Relaxed surfaces of RbLuO2 (P63/mmc)

Miller indices refer to the conventional cell with roughly a = 3.4 Å, c = 12.9 Å. A slab's termination, or an adsorbate's site, needn't be the most stable one. Unless it was free, the lattice is the bulk crystal's, which may come from another functional.

A (0001) slab (4 Lu, 8 O and 4 Rb atoms), relaxed in r2SCAN+rVV10:
16
Lattice="3.3938 0 0 0 5.8782 0 0 0 28.8078" pbc="T T F"
Rb 1.697 0.873 8.243
O 0 1.907 10.02
O 1.697 4.967 10.122
Lu 1.697 2.977 11.113
Lu 0 0.002 11.25
O 1.697 1.028 12.334
O 0 3.899 12.282
Rb 0 1.981 14.378
Rb 1.697 4.92 14.43
O 1.697 0.96 16.526
O 0 3.967 16.474
Lu 1.697 2.941 17.558
Lu 0 0.038 17.694
O 0 2.028 18.686
O 1.697 4.847 18.788
Rb 0 3.812 20.565

A (0001) slab (8 Lu, 16 O and 8 Rb atoms), relaxed in r2SCAN+rVV10 with the first 18 atoms held:
32
Lattice="3.3938 0 0 0 5.8782 0 0 0 41.7156" pbc="T T F"
Rb 0 1.959 14.404
Rb 1.697 4.898 14.404
O 1.697 0.98 16.497
O 0 3.919 16.497
Lu 0 0 17.631
Lu 1.697 2.939 17.631
O 0 1.959 18.764
O 1.697 4.898 18.764
Rb 1.697 0.98 20.858
Rb 0 3.919 20.858
O 0 1.959 22.951
O 1.697 4.898 22.951
Lu 0 0 24.085
Lu 1.697 2.939 24.085
O 1.697 0.98 25.218
O 0 3.919 25.218
Rb 0 1.959 27.312
Rb 1.697 4.898 27.312
Rb 1.697 0.862 8.243
O 0 1.896 10.022
O 1.697 4.952 10.121
Lu 1.697 2.962 11.118
Lu 0 5.868 11.248
O 1.697 1.011 12.333
O 0 3.887 12.286
O 1.697 0.948 29.429
O 0 3.95 29.382
Lu 1.697 2.928 30.468
Lu 0 0.023 30.598
O 0 2.012 31.595
O 1.697 4.835 31.693
Rb 0 3.801 33.472
